Relaxed structures: amorphous Si72N28 at 2.583 g/cm³

A learned potential made each cell by melting and quenching, and DFT then relaxed it at 0 K.

A cell of the glass, at a fixed density (28 N and 72 Si atoms), relaxed in r2SCAN+rVV10:
100
Lattice="11.5782 0 0 0 11.5782 0 0 0 11.5782" pbc="T T T"
Si 10.899 7.699 0.008
Si 3.617 3.793 0.545
Si 6.839 10.934 0.611
Si 7.933 6.245 0.714
Si 0.853 9.208 0.914
Si 11.217 4.438 1.152
Si 6.969 4.258 1.324
Si 6.081 7.487 1.38
Si 3.103 8.933 1.43
Si 9.172 1.623 1.867
Si 3.456 1.814 1.892
Si 4.966 5.299 1.926
Si 9.854 6.549 1.858
Si 5.256 0.357 2.048
Si 1.357 0.645 1.985
Si 11.318 2.287 2.136
Si 3.053 6.718 2.174
Si 8.441 11.108 2.5
Si 1.168 5.453 2.735
N 9.701 9.963 2.848
Si 11.428 9.774 2.871
Si 7.959 3.212 3.059
Si 4.307 10.113 3.205
N 0.846 11.109 3.395
Si 9.368 8.369 3.531
Si 6.57 1.417 3.725
Si 5.775 8.301 3.662
Si 9.514 4.896 3.891
Si 3.616 2.997 3.952
N 7.577 11.552 3.974
N 11.075 8.295 4.24
Si 4.95 4.876 4.253
Si 11.424 6.432 4.309
Si 3.919 6.96 4.313
Si 11.313 2.485 4.471
Si 1.611 3.904 4.526
N 10.072 3.555 4.959
Si 0.732 11.248 5.126
Si 7.684 8.401 5.189
Si 4.776 1.542 5.254
Si 3.819 11.033 5.372
N 11.246 1.014 5.499
Si 8.333 6.095 5.507
Si 7.299 11.088 5.612
Si 0.25 8.963 5.784
Si 6.534 4.671 5.947
Si 2.245 7.566 5.851
N 2.224 11.469 5.989
Si 1.164 5.521 6.123
N 7.55 3.264 6.282
Si 9.204 3.698 6.415
Si 6.915 1.742 6.799
N 5.198 2.159 6.836
N 9.279 5.379 6.86
Si 5.288 9.992 6.979
Si 11.094 1.455 7.177
Si 6.85 8.096 7.435
Si 3.654 8.394 7.432
N 9.907 2.63 7.505
N 1.103 1.904 7.633
N 0.473 4.82 7.601
Si 2.04 0.444 7.65
Si 6.147 5.867 7.92
Si 10.536 5.688 7.99
Si 11.141 7.991 7.974
N 7.596 1.244 8.332
Si 4.221 2.375 8.287
N 3.474 0.823 8.447
Si 1.281 3.446 8.405
N 1.198 10.693 8.441
N 10.43 0.447 8.451
N 3.025 3.689 8.534
Si 9.203 1.649 8.742
N 1.098 7.92 8.909
Si 2.178 9.299 8.901
Si 4.6 11.129 8.982
Si 4.551 7.071 9.061
N 6.938 5.011 9.284
Si 6.388 0.908 9.539
N 5.469 2.404 9.465
Si 3.46 5.136 9.533
Si 11.373 11.019 9.486
N 9.869 5.224 9.561
Si 7.781 8.308 9.593
Si 10.004 9.045 9.78
N 0.514 3.399 9.973
Si 8.265 5.944 9.977
N 9.343 2.459 10.245
Si 6.028 3.833 10.21
Si 1.021 6.952 10.293
N 1.996 5.608 10.414
Si 10.448 3.812 10.457
N 4.511 4.468 10.764
Si 3.484 9.93 10.774
N 7.325 0.559 10.957
Si 5.939 8.954 11.074
Si 1.419 4.166 11.291
Si 8.177 2.004 11.446
Si 1.32 11.213 11.412
N 6.976 3.256 11.508

A cell of the glass, at a fixed density (28 N and 72 Si atoms), relaxed in r2SCAN+rVV10:
100
Lattice="11.5782 0 0 0 11.5782 0 0 0 11.5782" pbc="T T T"
Si 2.411 1.743 0.091
N 11.448 5.928 0.089
Si 10.557 0.032 0.399
Si 4.419 2.829 0.356
Si 6.927 5.444 0.423
Si 9.226 8.262 0.393
N 10.213 3.812 0.657
N 7.928 2.222 0.929
Si 3.092 6.24 1.018
N 4.948 1.511 1.452
Si 10.522 5.306 1.493
Si 3.988 8.4 1.461
Si 6.968 10.698 1.533
N 10.793 1.3 1.568
Si 9.551 2.513 1.563
Si 4.922 4.84 1.56
Si 9.207 10.148 1.617
N 2.157 1.246 1.747
Si 8.555 6.472 1.734
Si 6.644 1.424 1.895
Si 0.613 1.174 2.543
Si 3.665 1.028 2.566
Si 1.325 6.086 2.723
N 11.569 4.909 2.831
Si 5.945 8.861 2.758
Si 2.663 9.726 2.807
N 9.448 2.992 3.236
N 3.759 11.04 3.338
N 6.659 2.245 3.428
Si 7.22 6.984 3.534
Si 0.663 10.706 3.531
Si 10.249 9.6 3.636
N 0.643 2.44 3.68
N 3.696 2.115 3.936
Si 10.96 3.599 3.871
Si 5.392 5.476 3.858
Si 0.026 7.71 3.943
Si 8.102 2.654 4.292
Si 3.237 6.301 4.282
N 5.603 9.314 4.44
Si 5.318 2.118 4.619
Si 2.097 2.487 4.648
Si 2.097 8.46 4.692
Si 4.595 10.684 4.827
N 7.884 7.549 5.086
N 10.816 6.732 5.158
N 5.551 0.494 5.269
N 7.805 4.07 5.289
Si 2.261 4.593 5.422
N 8.262 1.391 5.473
N 10.585 4.043 5.516
Si 6.073 4.083 5.724
Si 6.76 8.795 5.652
Si 1.516 10.444 5.8
Si 0.084 5.368 5.916
Si 9.461 10.035 5.869
N 7.707 10.235 5.873
Si 7.065 0.242 6.014
Si 9.351 7.184 6.006
Si 1.294 1.081 6.397
Si 9.08 4.298 6.413
Si 2.998 7.306 6.64
Si 10.688 0.262 6.891
N 9.64 8.624 6.904
Si 3.77 10.153 7.076
Si 8.745 1.538 7.168
N 9.233 5.865 7.159
Si 5.114 8.177 7.287
Si 3.183 3.888 7.435
N 0.322 5.608 7.614
N 7.256 0.739 7.695
N 8.837 3.16 7.699
Si 1.752 9.063 7.745
Si 5.379 4.39 8.016
Si 1.978 5.681 8.141
Si 2.242 1.991 8.313
Si 10.432 5.91 8.458
Si 3.878 0.318 8.605
Si 9.767 8.801 8.639
Si 11.086 10.745 8.878
Si 5.066 6.524 9
Si 6.166 0.711 9.08
N 10.609 7.389 9.298
Si 9.155 3.242 9.401
N 10.151 4.64 9.555
Si 5.735 2.851 9.919
Si 10.331 1.153 9.96
Si 2.428 8.466 10.015
Si 7.91 8.778 10.09
Si 0.81 2.429 10.199
Si 2.971 6.242 10.155
Si 6.285 7.274 10.749
Si 6.498 10.542 10.728
Si 2.965 11.303 10.677
Si 11.189 4.361 10.89
Si 0.76 10.422 10.868
Si 11.189 7.531 10.974
N 0.96 8.666 11.025
Si 4.378 9.485 11.053
Si 7.606 3.377 11.15

A cell of the glass, at a fixed density (28 N and 72 Si atoms), relaxed in r2SCAN+rVV10:
100
Lattice="11.5782 0 0 0 11.5782 0 0 0 11.5782" pbc="T T T"
Si 6.597 2.02 0.058
Si 4.319 6.193 0.058
Si 2.739 1.528 0.202
Si 7.745 7.906 0.499
Si 9.825 8.856 0.486
Si 7.479 0.049 0.795
Si 3.225 9.813 0.862
N 1.288 4.067 1.134
Si 7.92 5.665 1.182
Si 9.727 0.56 1.341
Si 1.376 11.175 1.333
Si 11.41 4.977 1.395
Si 3.208 7.376 1.705
Si 5.707 5.458 1.78
Si 5.895 3.197 1.878
Si 0.998 7.479 1.976
Si 3.887 2.105 2.175
Si 9.418 4.341 2.428
Si 9.998 10.058 2.516
Si 2.224 3.732 2.613
Si 6.577 8.584 2.571
N 0.282 6.037 2.703
Si 4.352 9.193 2.847
Si 6.635 10.929 2.856
Si 9.943 2.142 2.956
Si 3.802 5.579 3.152
Si 2.079 0.193 3.493
Si 4.46 0.292 3.609
Si 0.165 8.906 3.557
Si 8.211 0.787 3.858
Si 6.75 2.628 3.98
N 9.567 5.203 3.976
Si 11.047 6.047 4.248
Si 1.242 2.225 4.313
N 10.775 7.745 4.497
Si 9.358 8.767 4.624
Si 7.287 7.754 4.707
Si 1.448 10.105 4.944
N 7.084 6.05 5.106
N 7.691 3.425 5.244
Si 8.425 4.96 5.214
Si 5.012 1.878 5.314
Si 3.457 6.361 5.287
Si 3.218 8.68 5.26
N 0.277 5.178 5.588
Si 9.26 0.626 5.937
Si 2.907 2.752 5.982
Si 11.403 1.613 6.121
Si 1.944 4.912 6.159
N 6.521 8.154 6.278
Si 7.723 2.247 6.519
N 6.128 1.55 6.65
Si 6.202 6.439 6.564
N 9.318 5.127 6.711
N 4.481 6.258 6.734
Si 9.16 9.987 6.677
Si 0.951 11.18 6.937
Si 10.954 4.673 6.982
N 3.565 8.805 6.976
N 11.294 2.962 7.318
N 2.689 11.399 7.321
Si 6.875 9.364 7.469
N 5.519 10.559 7.716
N 6.848 5.568 7.882
Si 3.743 7.36 7.919
Si 3.807 10.211 7.907
Si 2.828 1.426 7.968
N 8.084 3.031 8.002
Si 5.838 0.649 8.081
Si 8.338 4.734 8.053
Si 11.09 9.631 8.161
Si 1.653 5.33 8.47
N 11.49 5.407 8.497
N 2.175 6.968 8.574
N 4.391 1.333 8.831
Si 11.437 2.324 8.937
N 1.386 1.43 9.007
N 7.252 0.627 9.109
Si 8.376 1.974 9.307
N 10.017 1.417 9.366
Si 5.955 5.452 9.389
Si 1.161 8.178 9.376
N 9.058 5.003 9.606
N 2.335 4.351 9.771
Si 6.935 8.676 9.837
Si 5 7.538 9.874
Si 10.735 4.939 9.989
Si 2.73 9.856 10.043
Si 9.764 10.017 10.082
Si 4.042 4.32 10.193
Si 7.56 10.841 10.205
Si 1.314 0.223 10.338
N 11.488 3.399 10.304
Si 4.559 2.009 10.452
Si 10.603 0.423 10.74
N 7.847 2.825 10.731
Si 7.769 4.568 10.723
Si 1.475 3.443 11.075
N 11.139 5.789 11.425
Si 0.011 7.484 11.43

A cell of the glass, at a fixed density (28 N and 72 Si atoms), relaxed in r2SCAN+rVV10:
100
Lattice="11.5782 0 0 0 11.5782 0 0 0 11.5782" pbc="T T T"
Si 0.466 9.608 0.111
Si 11.318 6.047 0.275
Si 3.384 8.349 0.333
Si 7.622 0.676 0.428
Si 0.218 2.481 0.648
N 1.769 8.76 0.91
Si 5.058 9.948 0.944
Si 9.465 2.099 1.127
Si 1.647 0.648 1.168
Si 4.122 0.496 1.305
Si 10.598 8.158 1.277
Si 2.931 4.307 1.39
Si 6.39 3.56 1.636
Si 8.565 4.27 1.61
Si 3.747 6.511 1.702
Si 0.608 4.467 1.799
Si 7.306 10.305 1.765
Si 8.291 8.104 1.886
Si 1.553 8.47 2.6
Si 5.411 1.798 2.789
Si 5.447 5.287 2.809
N 11.415 8.218 2.844
N 2.72 7.24 2.983
Si 0.876 11.377 3.179
Si 9.791 0.961 3.279
Si 3.945 3.476 3.316
N 10.707 10.964 3.326
N 1.854 9.948 3.488
Si 9.007 5.176 3.787
N 8.747 8.602 3.755
Si 10.5 9.261 3.858
Si 11.317 4.514 4.065
Si 7.76 10.111 4.136
N 6.22 1.243 4.245
N 1.246 1.149 4.266
Si 11.361 2.148 4.613
N 6.113 10.097 4.626
N 3.718 0.101 4.744
Si 7.888 1.607 4.661
Si 3.108 7.257 4.659
Si 8.228 7.209 4.844
Si 2.914 10.13 4.835
N 3.226 3.119 4.891
Si 5.709 5.789 4.98
N 3.92 8.726 5.02
Si 5.403 0.021 5.122
N 6.474 7.358 5.14
Si 2.695 1.486 5.17
N 4.009 5.951 5.346
N 1.551 7.302 5.34
Si 7.992 3.841 5.424
N 10.933 9.063 5.481
Si 5.557 8.779 5.563
Si 0.955 5.685 5.742
N 8.581 10.289 5.664
Si 3.01 4.58 5.876
N 6.469 4.582 5.984
Si 0.861 8.646 6.137
N 1.826 10.102 6.166
Si 8.705 0.275 6.398
N 8.941 7.444 6.398
Si 9.544 9.1 6.521
Si 10.866 1.093 6.7
N 2.372 1.277 6.874
Si 1.277 11.47 7.07
N 5.628 9.36 7.214
Si 5.628 11.135 7.423
Si 9.12 4.065 7.492
Si 6.033 4.578 7.715
Si 9.414 6.386 7.732
N 0.663 8.058 7.721
Si 0.151 6.371 7.896
Si 3.751 4.234 8.008
N 9.743 9.634 8.041
Si 7.529 0.6 8.309
Si 3.137 1.985 8.288
Si 10.646 2.601 8.476
Si 7.314 2.924 8.717
Si 5.32 8.519 8.714
N 1.281 10.831 8.65
Si 1.08 9.127 8.973
Si 6.4 6.49 9.112
Si 4.394 0.13 9.397
N 2.027 1.831 9.633
Si 3.155 8.185 9.568
Si 9.743 9.217 9.629
Si 3.192 5.843 9.658
Si 8.562 7.045 9.816
Si 2.02 0.112 9.936
Si 0.973 5.379 9.944
Si 0.764 3.005 9.989
Si 9.072 3.073 10.209
N 11.427 9.073 10.168
Si 8.176 10.942 10.197
Si 5.99 10.04 10.361
Si 5.115 5.87 10.962
Si 5.413 1.422 11.123
Si 9.256 5.245 11.165
N 1.229 11.187 11.378
Si 4.801 3.652 11.477

A cell of the glass, at a fixed density (28 N and 72 Si atoms), relaxed in r2SCAN+rVV10:
100
Lattice="11.5782 0 0 0 11.5782 0 0 0 11.5782" pbc="T T T"
Si 7.984 1.057 0.05
Si 4.691 2.733 0.188
Si 9.785 3.457 0.296
Si 2.09 6.039 0.628
Si 3.48 7.947 0.72
Si 9.056 9.787 0.831
Si 1.411 1.183 0.995
Si 5.761 6.967 1.093
Si 0.406 3.325 1.268
Si 5.573 4.628 1.293
Si 1.073 9.732 1.25
Si 4.308 10.712 1.263
N 2.858 9.611 1.554
N 0.496 11.354 1.647
N 7.485 1.181 1.724
Si 3.616 1.364 1.797
Si 0.349 5.611 2.017
Si 9.609 5.994 2.033
Si 3.412 4.952 2.171
Si 9.067 3.835 2.434
N 9.215 10.701 2.383
Si 5.572 9.521 2.916
Si 7.853 0.017 3.005
Si 7.44 2.434 3.011
Si 11.443 8.699 3
Si 10.897 10.972 2.988
Si 6.773 7.487 3.197
Si 3.152 7.054 3.278
Si 11.015 3.059 3.404
Si 3.227 9.385 3.383
Si 3.516 3.034 3.453
Si 5.693 3.847 3.534
Si 9.255 7.706 3.465
N 6.482 10.781 3.712
Si 0.963 6.864 3.89
N 8.12 1.276 4.16
Si 11.344 1.131 4.605
Si 6.043 5.83 4.784
Si 2.27 10.995 4.799
N 1.5 0.98 4.92
Si 5.616 10.874 5.223
Si 11.011 4.382 5.315
Si 10.199 6.531 5.333
Si 4.05 6.844 5.347
Si 2.545 2.328 5.405
N 5.958 0.874 5.831
Si 7.644 1.135 5.808
N 3.827 11.18 5.839
N 10.549 1.367 6.19
Si 0.965 9.671 6.222
N 6.156 9.58 6.263
Si 0.534 7.379 6.427
N 8.414 11.229 6.405
Si 4.409 1.277 6.487
Si 9.768 2.877 6.62
Si 1.399 3.977 6.579
N 8.043 2.594 6.665
Si 2.423 6.089 6.82
Si 4.84 8.52 6.798
Si 6.644 5.805 7.031
Si 9.991 0.01 7.062
Si 8.734 6.777 7.089
Si 7.653 9.823 7.105
N 11.083 10.264 7.063
N 8.837 8.53 7.226
Si 3.124 10.045 7.223
Si 7.043 3.602 7.762
Si 10.372 8.968 7.999
N 11.482 7.679 8.127
N 10.075 3.207 8.418
N 9.462 5.912 8.441
Si 5.116 2.358 8.513
Si 0.304 3.522 8.597
Si 5.435 7.22 8.619
N 9.561 0.427 8.724
N 7.395 10.169 8.795
Si 3.104 6.9 8.945
Si 8.876 4.431 9.083
Si 10.967 6.417 9.178
N 0.457 5.053 9.387
Si 2.928 10.927 9.357
Si 10.21 1.747 9.536
N 0.345 2.014 9.496
N 10.025 9.511 9.581
Si 8.813 10.712 9.631
Si 6.397 9.103 9.795
Si 3.328 3.134 9.919
Si 2.097 5.162 10.096
Si 1.8 1.314 10.206
Si 2.386 8.814 10.294
Si 5.986 1.294 10.432
Si 4.908 10.799 10.584
N 10.593 7.101 10.716
N 9.151 4.686 10.775
N 9.371 1.992 11.028
Si 10.763 8.81 10.969
N 0.871 9.173 11.197
N 8.522 11.033 11.285
Si 9.179 6.342 11.397
Si 7.52 8.03 11.559

A cell of the glass, at a fixed density (28 N and 72 Si atoms), relaxed in r2SCAN+rVV10:
100
Lattice="11.5782 0 0 0 11.5782 0 0 0 11.5782" pbc="T T T"
N 0.1 4.011 0.125
Si 8.163 9.514 0.143
Si 7.254 7.301 0.217
N 3.531 0.631 0.319
N 0.639 1.007 0.377
Si 8.585 4.316 0.384
Si 8.869 1.974 0.549
Si 5.055 11.362 0.492
N 1.671 10.122 0.594
Si 2.009 0.195 1.028
Si 5.378 3.186 1.067
Si 2.619 7.011 1.076
Si 6.728 1.281 1.405
Si 10.906 1.404 1.513
Si 2.447 4.819 1.575
Si 1.125 8.763 1.564
Si 0.301 4.155 1.877
Si 10.524 7.884 1.946
Si 8.926 9.574 2.349
Si 4.949 9.91 2.349
N 0.12 2.561 2.588
Si 8.388 5.068 2.577
Si 6.851 6.828 2.57
N 2.166 0.637 2.668
Si 4.286 4.292 2.772
Si 3.842 7.863 2.813
Si 10.571 5.792 3.045
Si 9.723 11.565 3.073
Si 6.899 9.038 3.362
Si 3.215 11.113 3.538
Si 7.59 1.06 3.573
Si 1.197 1.703 3.62
Si 2.075 9.118 3.69
Si 4.961 6.188 3.946
Si 7.672 3.356 4.014
N 2.051 2.628 4.844
Si 3.487 3.582 4.778
N 0.5 0.745 4.88
Si 11.052 10.941 4.858
Si 0.204 8.732 4.996
Si 10.423 5.735 5.409
Si 3.9 0.15 5.592
Si 6.187 0.9 5.61
Si 5.843 3.285 5.565
Si 6.348 8.821 5.623
Si 9.103 3.745 5.82
Si 3.595 5.535 6.027
N 9.412 7.065 6.021
Si 1.325 1.611 6.1
Si 2.187 8.332 6.067
N 2.204 6.6 6.326
Si 4.187 9.618 6.488
Si 7.725 7.067 6.572
Si 7.354 10.68 6.63
Si 9.668 10.911 6.708
N 2.649 0.745 6.765
Si 9.945 1.751 6.86
Si 7.207 4.728 6.906
Si 0.636 5.973 6.921
N 0.067 2.17 7.14
Si 9.943 7.969 7.451
N 11.39 7.139 7.932
N 10.23 9.683 7.88
N 1.068 4.664 7.993
Si 4.2 4.442 8.124
N 8.29 7.875 8.073
N 4.122 10.495 8.052
Si 3.115 0.306 8.377
Si 0.159 3.282 8.437
Si 7.36 9.284 8.558
Si 8.95 2.615 8.769
Si 4.419 2.2 9.021
Si 6.199 5.162 8.975
N 5.811 8.569 8.968
N 10.216 3.822 9.162
Si 2.284 5.005 9.232
Si 6.77 2.035 9.505
Si 0.453 7.282 9.53
Si 4.708 9.772 9.472
N 2.072 6.678 9.611
Si 10.628 9.851 9.588
N 1.909 11.393 9.592
N 0.96 2.41 9.667
N 0.526 8.964 9.898
N 10.74 11.552 9.872
Si 5.744 7.145 9.979
Si 0.622 0.831 10.206
Si 9.182 0.761 10.161
N 3.364 9.058 10.239
Si 7.302 10.979 10.213
Si 1.882 9.866 10.441
N 10.813 6.425 10.471
Si 3.409 7.359 10.537
N 5.534 10.908 10.473
Si 10.443 4.725 10.679
N 9.557 9.031 10.685
Si 1.634 3.499 10.919
Si 6.636 3.951 10.872
Si 3.677 2.299 11.328
Si 9.697 7.42 11.373
